Relaxed structures from a DFT study of Si substituting for Ni at the coincidence interface of NiAl(110) with Si-terminated 3C-SiC(111)

They can include metastable forms and reference structures, such as a clean host or a free molecule. Learned potentials proposed many of the starting structures, and made any amorphous part.

A periodic cell (Al60C56Ni59Si57), relaxed in r2SCAN with the first 48 atoms held:
232
Lattice="0 8.0993 0 -14.3177 0 0 -0.8607 0.5559 22.5271" pbc="T T T"
Ni -14.124 4.299 0.047
Ni -2.781 4.528 0.047
Al -9.763 6.338 0.011
Al -7.002 6.496 0.005
Ni -11.021 0.296 0.065
Ni -5.818 0.423 0.099
Ni -11.247 4.211 0.06
Ni -5.642 4.622 0.052
Ni -8.423 0.362 0.175
Si -0.983 2.911 19.941
Si -4.018 3.498 19.939
Si -2.995 0.574 19.981
Si -6.059 1.154 20.046
Si -12.248 2.318 19.992
Si -7.07 4.089 19.998
Si -10.185 4.643 19.998
Si -13.252 5.197 19.985
Si -1.98 5.768 19.963
Si -5.034 6.35 19.972
Si -8.126 6.944 19.963
Si -11.228 7.547 19.997
Si -14.271 8.115 19.969
Si -9.154 1.729 20.083
C -5.705 2.917 20.533
C -12.92 6.954 20.512
C -13.958 1.771 20.632
C -2.678 2.324 20.575
C -11.867 4.051 20.627
C -14.94 4.632 20.563
C -3.672 5.217 20.558
C -6.752 5.821 20.614
C -9.829 6.373 20.64
C -1.64 7.537 20.566
C -7.776 0.564 20.729
C -10.888 1.192 20.685
C -8.787 3.513 20.653
C -4.682 8.102 20.661
Ni -14.864 0.825 22.399
Ni -3.714 1.017 22.411
Al -13.605 2.851 22.443
Al -10.721 2.905 22.385
Al -2.242 3.004 22.447
Ni -9.293 4.966 22.406
Al -13.447 6.874 22.447
Al -7.948 3.015 22.503
Al -5.167 3.062 22.468
Al -2.092 6.977 22.46
Al -5.022 7.127 22.519
Al -1.281 0.366 1.837
Al -12.688 0.317 1.905
Al -4.184 0.41 1.945
Ni -14.181 2.358 1.922
Ni -5.647 2.44 1.936
Ni -2.781 2.415 1.883
Ni -14.105 6.412 1.862
Ni -11.236 6.382 1.927
Ni -2.699 6.459 1.934
Ni -11.266 2.316 1.972
Ni -8.465 2.374 1.974
Al -12.701 4.363 1.974
Al -9.837 4.374 1.984
Al -7.044 4.43 1.99
Al -1.285 4.411 1.955
Al -4.18 4.45 1.987
Ni -8.418 6.437 2.03
Ni -5.602 6.492 2.029
Al -9.837 0.331 2.097
Al -7.039 0.385 2.115
Ni -2.705 0.331 3.896
Ni -14.166 0.367 3.876
Al -1.312 2.365 3.938
Al -1.244 6.431 3.934
Ni -5.573 0.326 4.036
Ni -11.312 0.36 4.015
Al -12.736 2.361 3.97
Al -9.864 2.37 4.032
Al -7 2.382 4.04
Al -4.158 2.375 3.99
Ni -14.157 4.38 3.963
Ni -11.297 4.375 3.988
Ni -8.441 4.401 4
Ni -5.588 4.42 3.989
Ni -2.714 4.413 3.979
Al -12.726 6.419 3.962
Al -4.129 6.432 3.986
Ni -8.439 0.354 4.145
Al -9.876 6.412 4.05
Al -7.025 6.421 4.068
Al -1.268 0.337 5.924
Al -12.773 0.34 5.982
Al -4.101 0.337 5.979
Ni -14.197 2.377 5.968
Ni -11.315 2.354 6.031
Ni -2.704 2.376 6.034
Al -12.734 4.393 6.001
Al -9.884 4.387 6.038
Al -7 4.366 6.042
Al -4.153 4.366 5.994
Al -1.269 4.386 5.954
Ni -14.163 6.395 6.006
Ni -11.352 6.425 6.037
Ni -5.541 6.406 6.023
Ni -2.676 6.389 5.982
Al -9.883 0.329 6.087
Al -6.994 0.327 6.103
Ni -8.433 2.343 6.055
Ni -5.555 2.33 6.082
Ni -8.446 6.416 6.122
Ni -2.656 0.247 7.942
Ni -2.677 4.414 7.938
Ni -5.467 0.275 8.029
Ni -14.212 0.391 7.986
Ni -11.369 0.388 8.025
Al -12.817 2.385 7.99
Ni -8.447 4.285 8.035
Ni -14.205 4.376 7.983
Al -4.077 6.374 8.012
Al -1.219 6.41 8.046
Al -9.902 2.347 8.063
Al -6.962 2.316 8.118
Al -4.08 2.328 8.116
Al -1.331 2.357 8.056
Ni -11.348 4.382 8.081
Ni -5.539 4.358 8.067
Al -12.772 6.44 8.092
Al -9.948 6.395 8.052
Al -6.949 6.361 8.051
Ni -8.428 0.236 8.213
Al -4.017 0.272 10.016
Al -1.294 0.342 10.013
Al -12.82 0.372 10.001
Al -6.809 0.398 10.041
Ni -11.57 2.409 10.018
Al -9.927 4.34 10.047
Al -6.97 4.327 10.035
Al -4.064 4.367 9.996
Al -1.315 4.365 10.004
Al -12.813 4.467 10.01
Ni -5.443 6.395 10.018
Al -10.04 0.501 10.084
Ni -8.515 2.27 10.085
Ni -14.295 2.436 10.065
Ni -2.593 6.322 10.05
Ni -5.389 2.295 10.237
Si -8.448 6.522 10.214
Ni -11.277 6.596 10.168
Ni -14.155 6.481 10.315
Ni -2.708 2.284 10.835
Si -12.203 2.297 12.315
Si -2.062 5.792 12.328
Si -5.131 6.355 12.325
Si -6.084 1.168 12.432
Si -9.137 1.744 12.384
Si -0.941 2.862 12.373
Si -13.299 5.241 12.421
Si -11.202 7.448 12.423
Si -14.267 8.004 12.418
Si -3.025 0.546 12.478
Si -4.104 3.433 12.465
Si -7.159 4.049 12.489
Si -10.199 4.628 12.494
Si -8.173 6.915 12.549
C -10.851 1.134 13.024
C -13.912 1.69 13.001
C -2.681 2.308 13.046
C -11.921 4.044 13.043
C -0.679 4.62 13.018
C -3.752 5.2 13.017
C -4.737 8.084 13.049
C -7.794 0.577 13.072
C -5.787 2.891 13.112
C -8.84 3.462 13.12
C -6.791 5.791 13.105
C -12.894 6.928 13.122
C -1.667 7.497 13.065
C -9.852 6.351 13.154
Si -10.864 1.147 14.935
Si -13.929 1.716 14.918
Si -11.904 4.038 14.948
Si -0.658 4.618 14.921
Si -3.727 5.201 14.924
Si -4.736 8.086 14.947
Si -7.799 0.578 14.976
Si -2.687 2.309 14.952
Si -5.769 2.885 14.996
Si -8.832 3.461 14.998
Si -6.78 5.784 14.982
Si -9.85 6.356 15.014
Si -12.905 6.93 14.986
Si -1.665 7.503 14.951
C -1.321 1.154 15.546
C -13.605 3.461 15.546
C -2.353 4.053 15.543
C -12.563 0.58 15.574
C -4.39 1.729 15.572
C -7.464 2.31 15.623
C -10.535 2.885 15.594
C -5.414 4.633 15.584
C -8.477 5.206 15.613
C -11.547 5.774 15.606
C -14.615 6.354 15.567
C -3.369 6.937 15.559
C -6.432 7.527 15.59
C -9.5 8.11 15.601
Si -1.324 1.158 17.443
Si -13.599 3.472 17.446
Si -2.343 4.059 17.436
Si -12.571 0.583 17.466
Si -4.388 1.732 17.472
Si -7.453 2.311 17.519
Si -10.526 2.889 17.497
Si -5.404 4.633 17.47
Si -8.472 5.202 17.491
Si -11.547 5.777 17.489
Si -14.61 6.36 17.461
Si -3.359 6.943 17.455
Si -6.423 7.53 17.478
Si -9.5 8.114 17.491
C -3.021 0.585 18.079
C -6.087 1.153 18.129
C -12.235 2.321 18.102
C -0.981 2.9 18.052
C -4.032 3.481 18.052
C -7.104 4.063 18.106
C -10.171 4.631 18.112
C -13.243 5.201 18.078
C -1.992 5.795 18.061
C -5.059 6.381 18.084
C -8.13 6.958 18.095
C -11.194 7.533 18.105
C -14.275 8.119 18.069
C -9.157 1.742 18.163

A periodic cell (Al60C56Ni59Si57), relaxed in r2SCAN with the first 48 atoms held:
232
Lattice="0 8.0993 0 -14.3177 0 0 -0.8607 0.5559 22.5271" pbc="T T T"
Ni -14.124 4.299 0.047
Ni -2.781 4.528 0.047
Al -9.763 6.338 0.011
Al -7.002 6.496 0.005
Ni -11.021 0.296 0.065
Ni -5.818 0.423 0.099
Ni -11.247 4.211 0.06
Ni -5.642 4.622 0.052
Ni -8.423 0.362 0.175
Si -0.983 2.911 19.941
Si -4.018 3.498 19.939
Si -2.995 0.574 19.981
Si -6.059 1.154 20.046
Si -12.248 2.318 19.992
Si -7.07 4.089 19.998
Si -10.185 4.643 19.998
Si -13.252 5.197 19.985
Si -1.98 5.768 19.963
Si -5.034 6.35 19.972
Si -8.126 6.944 19.963
Si -11.228 7.547 19.997
Si -14.271 8.115 19.969
Si -9.154 1.729 20.083
C -5.705 2.917 20.533
C -12.92 6.954 20.512
C -13.958 1.771 20.632
C -2.678 2.324 20.575
C -11.867 4.051 20.627
C -14.94 4.632 20.563
C -3.672 5.217 20.558
C -6.752 5.821 20.614
C -9.829 6.373 20.64
C -1.64 7.537 20.566
C -7.776 0.564 20.729
C -10.888 1.192 20.685
C -8.787 3.513 20.653
C -4.682 8.102 20.661
Ni -14.864 0.825 22.399
Ni -3.714 1.017 22.411
Al -13.605 2.851 22.443
Al -10.721 2.905 22.385
Al -2.242 3.004 22.447
Ni -9.293 4.966 22.406
Al -13.447 6.874 22.447
Al -7.948 3.015 22.503
Al -5.167 3.062 22.468
Al -2.092 6.977 22.46
Al -5.022 7.127 22.519
Al -1.276 0.378 1.839
Al -12.687 0.33 1.914
Al -4.182 0.425 1.938
Ni -14.18 2.37 1.926
Ni -2.779 2.427 1.884
Ni -5.649 2.453 1.939
Ni -14.104 6.426 1.861
Ni -11.241 6.387 1.925
Ni -2.697 6.472 1.932
Ni -11.272 2.332 1.979
Ni -8.473 2.389 1.972
Al -12.705 4.379 1.976
Al -9.838 4.389 1.986
Al -7.049 4.445 1.99
Al -1.282 4.425 1.957
Al -4.182 4.465 1.989
Ni -8.426 6.463 2.03
Ni -5.603 6.508 2.021
Al -9.853 0.351 2.098
Al -7.043 0.406 2.107
Ni -14.167 0.396 3.885
Ni -2.706 0.367 3.89
Al -1.31 2.4 3.947
Al -1.249 6.464 3.932
Ni -5.571 0.368 4.012
Al -12.743 2.396 3.978
Al -9.861 2.41 4.043
Al -7.014 2.419 4.045
Al -4.16 2.412 3.985
Ni -14.16 4.416 3.972
Ni -11.301 4.419 3.984
Ni -8.445 4.439 4.009
Ni -2.716 4.447 3.978
Ni -5.594 4.455 3.993
Al -9.895 6.447 4.046
Al -12.723 6.459 3.975
Al -7.017 6.454 4.046
Al -4.134 6.467 3.983
Ni -11.318 0.411 4.051
Ni -8.453 0.375 4.114
Al -1.282 0.39 5.925
Al -12.762 0.389 6.022
Al -4.116 0.387 5.97
Ni -14.194 2.42 5.988
Ni -11.324 2.424 6.036
Ni -2.729 2.433 6.033
Al -12.749 4.446 5.997
Al -9.873 4.435 6.041
Al -4.157 4.426 5.989
Al -1.276 4.435 5.965
Ni -2.688 6.444 5.98
Ni -14.185 6.453 5.995
Ni -8.436 6.475 6.05
Ni -5.563 6.453 6.022
Al -9.911 0.392 6.086
Al -6.972 0.39 6.052
Ni -8.431 2.378 6.098
Ni -5.553 2.399 6.08
Al -7.016 4.419 6.055
Ni -11.335 6.473 6.084
Ni -2.691 0.316 7.94
Ni -2.697 4.475 7.945
Ni -5.497 0.342 8.022
Ni -8.401 0.398 8.028
Ni -14.243 0.457 7.98
Al -12.805 2.422 8.011
Al -1.358 2.422 8.034
Ni -14.211 4.437 8.018
Ni -11.361 4.379 8.017
Al -4.097 6.441 8.003
Al -9.873 6.465 8.049
Al -9.875 2.432 8.095
Al -6.959 2.418 8.136
Al -4.109 2.39 8.134
Ni -5.537 4.433 8.053
Ni -8.462 4.455 8.111
Al -12.802 6.488 8.05
Al -6.98 6.457 8.057
Al -1.247 6.473 8.051
Ni -11.321 0.388 8.183
Al -4.082 0.342 10.021
Al -6.921 0.366 10.037
Al -1.347 0.394 9.999
Al -12.919 0.561 10.01
Al -9.74 0.553 10.048
Ni -14.388 2.509 10.042
Al -4.104 4.403 10.008
Al -1.353 4.449 10.009
Al -12.821 4.453 10.008
Al -6.984 4.518 10.043
Ni -5.436 6.436 10.011
Ni -11.488 2.441 10.055
Al -9.911 4.465 10.057
Ni -2.643 6.384 10.06
Ni -8.418 6.612 10.052
Ni -8.403 2.445 10.172
Ni -5.505 2.325 10.281
Ni -14.102 6.59 10.295
Si -11.32 6.669 10.261
Ni -2.763 2.326 10.829
Si -12.192 2.285 12.327
Si -2.065 5.785 12.334
Si -5.127 6.338 12.318
Si -6.083 1.153 12.43
Si -9.121 1.725 12.409
Si -0.937 2.853 12.356
Si -13.292 5.212 12.442
Si -8.172 6.89 12.368
Si -14.252 7.989 12.417
Si -3.023 0.54 12.466
Si -4.1 3.43 12.476
Si -7.156 4.004 12.482
Si -10.196 4.606 12.505
Si -11.201 7.445 12.547
C -10.842 1.124 13.041
C -13.905 1.678 12.999
C -2.674 2.299 13.043
C -0.678 4.611 13.017
C -3.748 5.193 13.024
C -4.732 8.069 13.04
C -7.786 0.543 13.055
C -5.779 2.871 13.118
C -8.84 3.443 13.131
C -11.913 4.026 13.064
C -6.798 5.766 13.065
C -9.834 6.336 13.14
C -12.896 6.906 13.144
C -1.659 7.492 13.056
Si -13.927 1.708 14.918
Si -2.684 2.301 14.949
Si -0.657 4.61 14.923
Si -3.726 5.193 14.927
Si -1.661 7.497 14.949
Si -4.732 8.075 14.941
Si -7.793 0.556 14.955
Si -10.856 1.138 14.957
Si -5.765 2.873 14.999
Si -8.826 3.447 15.006
Si -11.899 4.028 14.962
Si -6.782 5.771 14.952
Si -9.834 6.345 15.003
Si -12.905 6.915 15.005
C -1.317 1.147 15.545
C -13.604 3.453 15.549
C -2.351 4.045 15.543
C -12.56 0.57 15.579
C -4.385 1.718 15.57
C -7.46 2.292 15.619
C -10.531 2.875 15.605
C -5.414 4.624 15.578
C -8.471 5.195 15.609
C -11.537 5.765 15.609
C -14.616 6.346 15.572
C -3.364 6.93 15.557
C -6.427 7.511 15.577
C -9.491 8.097 15.6
Si -1.322 1.154 17.443
Si -13.598 3.467 17.448
Si -2.342 4.053 17.436
Si -12.57 0.577 17.471
Si -4.386 1.726 17.471
Si -7.45 2.302 17.516
Si -10.522 2.882 17.504
Si -5.404 4.629 17.465
Si -8.467 5.196 17.488
Si -11.542 5.772 17.491
Si -14.611 6.355 17.465
Si -3.358 6.938 17.454
Si -6.421 7.521 17.469
Si -9.495 8.107 17.49
C -4.032 3.476 18.05
C -3.019 0.58 18.079
C -6.085 1.145 18.126
C -12.234 2.317 18.103
C -0.981 2.896 18.052
C -7.102 4.056 18.104
C -10.167 4.626 18.113
C -13.241 5.197 18.078
C -1.992 5.79 18.062
C -5.057 6.376 18.081
C -8.126 6.952 18.094
C -11.19 7.529 18.105
C -14.274 8.115 18.07
C -9.154 1.735 18.164

A periodic cell (Al60C56Ni59Si57), relaxed in r2SCAN with the first 48 atoms held:
232
Lattice="0 8.0993 0 -14.3177 0 0 -0.8607 0.5559 22.5271" pbc="T T T"
Ni -14.124 4.299 0.047
Ni -2.781 4.528 0.047
Al -9.763 6.338 0.011
Al -7.002 6.496 0.005
Ni -11.021 0.296 0.065
Ni -5.818 0.423 0.099
Ni -11.247 4.211 0.06
Ni -5.642 4.622 0.052
Ni -8.423 0.362 0.175
Si -0.983 2.911 19.941
Si -4.018 3.498 19.939
Si -2.995 0.574 19.981
Si -6.059 1.154 20.046
Si -12.248 2.318 19.992
Si -7.07 4.089 19.998
Si -10.185 4.643 19.998
Si -13.252 5.197 19.985
Si -1.98 5.768 19.963
Si -5.034 6.35 19.972
Si -8.126 6.944 19.963
Si -11.228 7.547 19.997
Si -14.271 8.115 19.969
Si -9.154 1.729 20.083
C -5.705 2.917 20.533
C -12.92 6.954 20.512
C -13.958 1.771 20.632
C -2.678 2.324 20.575
C -11.867 4.051 20.627
C -14.94 4.632 20.563
C -3.672 5.217 20.558
C -6.752 5.821 20.614
C -9.829 6.373 20.64
C -1.64 7.537 20.566
C -7.776 0.564 20.729
C -10.888 1.192 20.685
C -8.787 3.513 20.653
C -4.682 8.102 20.661
Ni -14.864 0.825 22.399
Ni -3.714 1.017 22.411
Al -13.605 2.851 22.443
Al -10.721 2.905 22.385
Al -2.242 3.004 22.447
Ni -9.293 4.966 22.406
Al -13.447 6.874 22.447
Al -7.948 3.015 22.503
Al -5.167 3.062 22.468
Al -2.092 6.977 22.46
Al -5.022 7.127 22.519
Al -1.288 0.372 1.836
Al -12.692 0.327 1.907
Al -4.192 0.419 1.942
Ni -14.19 2.365 1.918
Ni -5.653 2.45 1.937
Ni -2.789 2.422 1.882
Ni -14.111 6.421 1.863
Ni -11.242 6.394 1.928
Ni -2.707 6.466 1.934
Ni -11.272 2.326 1.972
Ni -8.471 2.395 1.973
Al -12.707 4.374 1.974
Al -9.844 4.386 1.985
Al -7.049 4.442 1.989
Al -1.291 4.42 1.954
Al -4.186 4.461 1.988
Ni -8.425 6.455 2.03
Ni -5.606 6.502 2.025
Al -9.843 0.349 2.098
Al -7.047 0.401 2.114
Ni -14.183 0.386 3.871
Ni -2.723 0.351 3.89
Al -1.326 2.386 3.937
Al -1.261 6.452 3.934
Ni -11.319 0.388 4.021
Ni -5.587 0.357 4.031
Al -12.759 2.383 3.956
Al -9.862 2.392 4.043
Al -4.167 2.397 3.987
Ni -14.174 4.405 3.959
Ni -11.309 4.397 3.988
Ni -8.448 4.417 3.997
Ni -5.599 4.438 3.992
Ni -2.732 4.438 3.979
Al -12.736 6.441 3.967
Al -9.896 6.432 4.039
Al -4.15 6.455 3.996
Ni -8.447 0.353 4.146
Al -7.021 2.401 4.054
Al -7.021 6.443 4.056
Al -1.296 0.368 5.916
Al -12.802 0.366 5.965
Al -4.127 0.365 5.984
Ni -14.215 2.407 5.967
Ni -11.369 2.391 5.992
Ni -2.728 2.412 6.032
Al -12.757 4.431 5.995
Al -9.899 4.43 6.031
Al -7.012 4.407 6.047
Al -4.178 4.407 6.003
Al -1.292 4.414 5.952
Ni -14.191 6.428 6.006
Ni -8.456 6.448 6.049
Ni -2.696 6.419 5.988
Al -9.892 0.377 6.086
Al -7.012 0.379 6.114
Ni -8.437 2.384 6.127
Ni -5.552 2.372 6.07
Ni -5.59 6.448 6.051
Ni -11.346 6.465 6.056
Ni -2.68 0.273 7.94
Ni -2.704 4.437 7.941
Ni -14.24 0.419 7.968
Ni -11.414 0.407 7.987
Al -12.833 2.412 7.996
Al -9.992 2.439 7.999
Al -1.355 2.377 8.049
Ni -14.238 4.391 7.978
Ni -8.457 4.499 8.027
Al -4.102 6.404 8.008
Al -1.247 6.431 8.049
Ni -5.494 0.332 8.057
Al -6.947 2.396 8.127
Al -4.093 2.357 8.117
Ni -11.375 4.434 8.066
Ni -5.578 4.39 8.104
Al -12.811 6.457 8.076
Al -9.926 6.479 8.078
Al -7.002 6.462 8.073
Ni -8.474 0.503 8.247
Al -4.027 0.291 10.023
Al -12.854 0.395 9.988
Al -1.31 0.351 10.008
Ni -14.313 2.438 10.049
Ni -11.483 2.366 10.008
Al -12.839 4.416 9.998
Al -4.079 4.353 10.013
Al -1.334 4.37 10.003
Al -9.951 4.522 10.031
Ni -5.404 6.385 10.018
Al -6.849 0.267 10.09
Al -7.037 4.457 10.088
Ni -2.611 6.329 10.059
Ni -8.402 6.552 10.062
Al -10.1 8.326 10.057
Si -8.725 2.268 10.196
Ni -5.424 2.262 10.223
Ni -11.477 6.5 10.175
Ni -14.181 6.484 10.316
Ni -2.711 2.295 10.849
Si -12.177 2.284 12.308
Si -2.043 5.783 12.334
Si -5.112 6.34 12.333
Si -6.069 1.157 12.438
Si -0.92 2.853 12.371
Si -13.273 5.228 12.418
Si -8.153 6.883 12.38
Si -11.196 7.416 12.425
Si -14.255 7.991 12.416
Si -3.011 0.539 12.482
Si -9.115 1.709 12.522
Si -4.081 3.426 12.481
Si -7.123 4.045 12.504
Si -10.18 4.606 12.491
C -10.837 1.11 13.029
C -13.89 1.678 12.995
C -11.901 4.024 13.045
C -0.658 4.611 13.016
C -3.729 5.191 13.026
C -4.721 8.073 13.049
C -7.769 0.54 13.074
C -2.659 2.298 13.051
C -5.761 2.876 13.121
C -8.814 3.45 13.135
C -6.775 5.787 13.101
C -9.826 6.334 13.125
C -12.887 6.916 13.127
C -1.653 7.489 13.066
Si -10.853 1.133 14.949
Si -13.915 1.708 14.916
Si -11.891 4.028 14.948
Si -0.644 4.61 14.921
Si -3.713 5.193 14.93
Si -4.723 8.078 14.95
Si -7.781 0.556 14.975
Si -2.673 2.301 14.955
Si -5.753 2.876 15.002
Si -8.814 3.457 15.011
Si -6.768 5.78 14.969
Si -9.829 6.347 14.99
Si -12.895 6.918 14.988
Si -1.653 7.496 14.954
C -1.307 1.146 15.547
C -13.593 3.453 15.546
C -2.339 4.045 15.546
C -12.552 0.57 15.577
C -4.375 1.72 15.576
C -7.45 2.296 15.623
C -10.522 2.875 15.597
C -5.403 4.626 15.584
C -8.463 5.202 15.612
C -11.531 5.765 15.599
C -14.605 6.346 15.57
C -3.357 6.93 15.562
C -6.416 7.517 15.594
C -9.486 8.097 15.599
Si -1.316 1.154 17.444
Si -13.591 3.468 17.446
Si -2.336 4.054 17.438
Si -12.564 0.577 17.468
Si -4.379 1.727 17.474
Si -7.445 2.305 17.519
Si -10.519 2.883 17.499
Si -5.398 4.629 17.469
Si -8.464 5.2 17.489
Si -11.538 5.772 17.483
Si -14.604 6.355 17.462
Si -3.352 6.938 17.457
Si -6.415 7.524 17.479
Si -9.492 8.107 17.489
C -3.013 0.581 18.08
C -6.08 1.149 18.131
C -12.229 2.316 18.102
C -0.975 2.896 18.053
C -4.026 3.477 18.052
C -7.098 4.059 18.105
C -10.164 4.627 18.111
C -13.236 5.197 18.077
C -1.986 5.791 18.063
C -5.052 6.377 18.085
C -8.123 6.954 18.096
C -11.187 7.528 18.104
C -14.269 8.114 18.07
C -9.151 1.736 18.163

A periodic cell (Al60C56Ni59Si57), relaxed in r2SCAN with the first 48 atoms held:
232
Lattice="0 8.0993 0 -14.3177 0 0 -0.8607 0.5559 22.5271" pbc="T T T"
Ni -14.124 4.299 0.047
Ni -2.781 4.528 0.047
Al -9.763 6.338 0.011
Al -7.002 6.496 0.005
Ni -11.021 0.296 0.065
Ni -5.818 0.423 0.099
Ni -11.247 4.211 0.06
Ni -5.642 4.622 0.052
Ni -8.423 0.362 0.175
Si -0.983 2.911 19.941
Si -4.018 3.498 19.939
Si -2.995 0.574 19.981
Si -6.059 1.154 20.046
Si -12.248 2.318 19.992
Si -7.07 4.089 19.998
Si -10.185 4.643 19.998
Si -13.252 5.197 19.985
Si -1.98 5.768 19.963
Si -5.034 6.35 19.972
Si -8.126 6.944 19.963
Si -11.228 7.547 19.997
Si -14.271 8.115 19.969
Si -9.154 1.729 20.083
C -5.705 2.917 20.533
C -12.92 6.954 20.512
C -13.958 1.771 20.632
C -2.678 2.324 20.575
C -11.867 4.051 20.627
C -14.94 4.632 20.563
C -3.672 5.217 20.558
C -6.752 5.821 20.614
C -9.829 6.373 20.64
C -1.64 7.537 20.566
C -7.776 0.564 20.729
C -10.888 1.192 20.685
C -8.787 3.513 20.653
C -4.682 8.102 20.661
Ni -14.864 0.825 22.399
Ni -3.714 1.017 22.411
Al -13.605 2.851 22.443
Al -10.721 2.905 22.385
Al -2.242 3.004 22.447
Ni -9.293 4.966 22.406
Al -13.447 6.874 22.447
Al -7.948 3.015 22.503
Al -5.167 3.062 22.468
Al -2.092 6.977 22.46
Al -5.022 7.127 22.519
Al -1.277 0.38 1.836
Al -12.689 0.334 1.905
Al -4.182 0.426 1.936
Ni -14.178 2.372 1.928
Ni -2.779 2.428 1.881
Ni -5.65 2.456 1.938
Ni -14.103 6.427 1.859
Ni -11.237 6.402 1.927
Ni -2.697 6.473 1.934
Ni -11.269 2.331 1.973
Ni -8.472 2.392 1.971
Al -12.7 4.382 1.98
Al -9.84 4.393 1.99
Al -7.051 4.448 1.992
Al -1.281 4.428 1.96
Al -4.181 4.468 1.99
Ni -8.423 6.465 2.03
Ni -5.606 6.51 2.019
Al -9.844 0.356 2.089
Al -7.042 0.409 2.103
Ni -14.162 0.402 3.878
Ni -2.705 0.373 3.885
Al -1.306 2.409 3.942
Al -1.245 6.469 3.935
Ni -11.312 0.398 4.009
Ni -5.579 0.378 4.005
Al -12.731 2.403 3.971
Al -9.862 2.416 4.044
Al -7.012 2.428 4.047
Al -4.167 2.421 3.978
Ni -14.149 4.425 3.979
Ni -11.293 4.418 4.003
Ni -8.445 4.442 4.017
Ni -5.601 4.463 3.992
Ni -2.717 4.453 3.986
Al -9.881 6.448 4.041
Al -12.721 6.458 3.966
Al -4.143 6.474 3.976
Ni -8.444 0.388 4.104
Al -7.023 6.461 4.056
Al -1.27 0.406 5.914
Al -12.765 0.406 5.988
Al -4.128 0.401 5.954
Ni -14.17 2.44 5.975
Ni -11.317 2.428 6.044
Ni -2.735 2.45 6
Al -4.163 4.438 5.991
Al -12.735 4.463 6.021
Al -1.267 4.451 5.962
Ni -14.149 6.467 6.002
Ni -11.319 6.495 6.047
Ni -5.567 6.465 6.028
Ni -2.712 6.461 5.965
Al -9.892 0.406 6.056
Al -6.976 0.401 6.057
Ni -8.431 2.401 6.098
Ni -5.555 2.41 6.092
Al -7.012 4.432 6.061
Al -9.88 4.453 6.067
Ni -8.449 6.488 6.079
Ni -2.703 0.351 7.89
Ni -2.697 4.483 7.946
Al -1.275 6.496 7.939
Ni -5.49 0.349 8.025
Ni -8.412 0.405 8.033
Ni -14.21 0.48 8.005
Ni -11.34 0.461 8.022
Al -1.319 2.432 7.961
Al -12.777 2.465 8.017
Al -4.088 6.451 8.025
Al -6.964 2.415 8.143
Al -4.088 2.397 8.148
Al -9.891 2.457 8.096
Ni -14.221 4.447 8.057
Ni -5.522 4.432 8.068
Ni -11.371 4.493 8.11
Ni -8.447 4.45 8.113
Al -12.767 6.52 8.067
Al -9.893 6.496 8.09
Al -6.974 6.457 8.057
Al -1.421 0.558 9.928
Al -4.093 0.321 10.022
Al -9.858 0.421 10.039
Al -6.953 0.365 10.046
Al -12.747 0.471 10.004
Al -1.431 4.25 9.983
Al -4.116 4.425 10.028
Ni -5.454 6.433 10.02
Ni -8.375 6.565 10.045
Ni -8.514 2.357 10.126
Ni -14.253 2.469 10.051
Ni -11.455 2.453 10.058
Al -12.77 4.494 10.076
Al -9.896 4.517 10.072
Al -6.997 4.473 10.056
Ni -2.456 6.362 10.085
Ni -11.312 6.651 10.131
Ni -5.523 2.308 10.268
Si -14.343 6.555 10.28
Ni -2.823 2.327 10.896
Si -12.184 2.28 12.33
Si -5.14 6.337 12.328
Si -6.088 1.156 12.429
Si -9.137 1.721 12.389
Si -0.946 2.851 12.377
Si -2.069 5.768 12.373
Si -8.173 6.88 12.365
Si -11.209 7.419 12.396
Si -3.034 0.535 12.479
Si -4.116 3.435 12.498
Si -7.158 4.011 12.493
Si -10.195 4.603 12.502
Si -13.263 5.18 12.486
Si -14.257 8.003 12.482
C -7.793 0.541 13.043
C -10.851 1.102 13.02
C -13.908 1.684 13.009
C -0.672 4.605 13.028
C -3.754 5.194 13.039
C -4.74 8.068 13.047
C -2.681 2.295 13.058
C -5.786 2.87 13.13
C -8.841 3.434 13.126
C -11.9 4.006 13.09
C -6.799 5.766 13.08
C -9.844 6.335 13.12
C -12.899 6.898 13.123
C -1.662 7.488 13.063
Si -7.798 0.554 14.948
Si -10.858 1.127 14.933
Si -13.926 1.707 14.933
Si -0.655 4.606 14.935
Si -3.729 5.193 14.94
Si -4.738 8.074 14.947
Si -2.69 2.298 14.959
Si -5.771 2.871 15.007
Si -8.829 3.442 15.001
Si -11.892 4.019 14.976
Si -6.786 5.77 14.958
Si -9.84 6.346 14.983
Si -12.9 6.912 14.99
Si -1.662 7.493 14.961
C -2.352 4.043 15.548
C -12.56 0.565 15.574
C -1.319 1.145 15.55
C -4.389 1.716 15.577
C -7.464 2.288 15.62
C -10.529 2.863 15.605
C -13.603 3.45 15.559
C -5.417 4.623 15.585
C -8.477 5.193 15.604
C -11.538 5.763 15.605
C -14.613 6.344 15.573
C -3.367 6.93 15.562
C -6.432 7.511 15.58
C -9.495 8.094 15.593
Si -1.323 1.152 17.448
Si -2.343 4.052 17.441
Si -12.568 0.574 17.468
Si -4.388 1.724 17.475
Si -7.453 2.3 17.516
Si -10.521 2.877 17.502
Si -13.597 3.465 17.454
Si -5.407 4.627 17.469
Si -8.471 5.195 17.483
Si -11.541 5.771 17.487
Si -14.609 6.354 17.466
Si -3.359 6.938 17.459
Si -6.425 7.521 17.471
Si -9.497 8.105 17.484
C -3.02 0.58 18.081
C -6.087 1.145 18.128
C -12.233 2.313 18.104
C -0.981 2.895 18.055
C -4.033 3.475 18.052
C -7.105 4.055 18.103
C -10.169 4.624 18.111
C -13.24 5.196 18.079
C -1.992 5.79 18.062
C -5.059 6.376 18.082
C -8.128 6.95 18.093
C -11.19 7.527 18.104
C -14.273 8.114 18.07
C -9.155 1.731 18.165
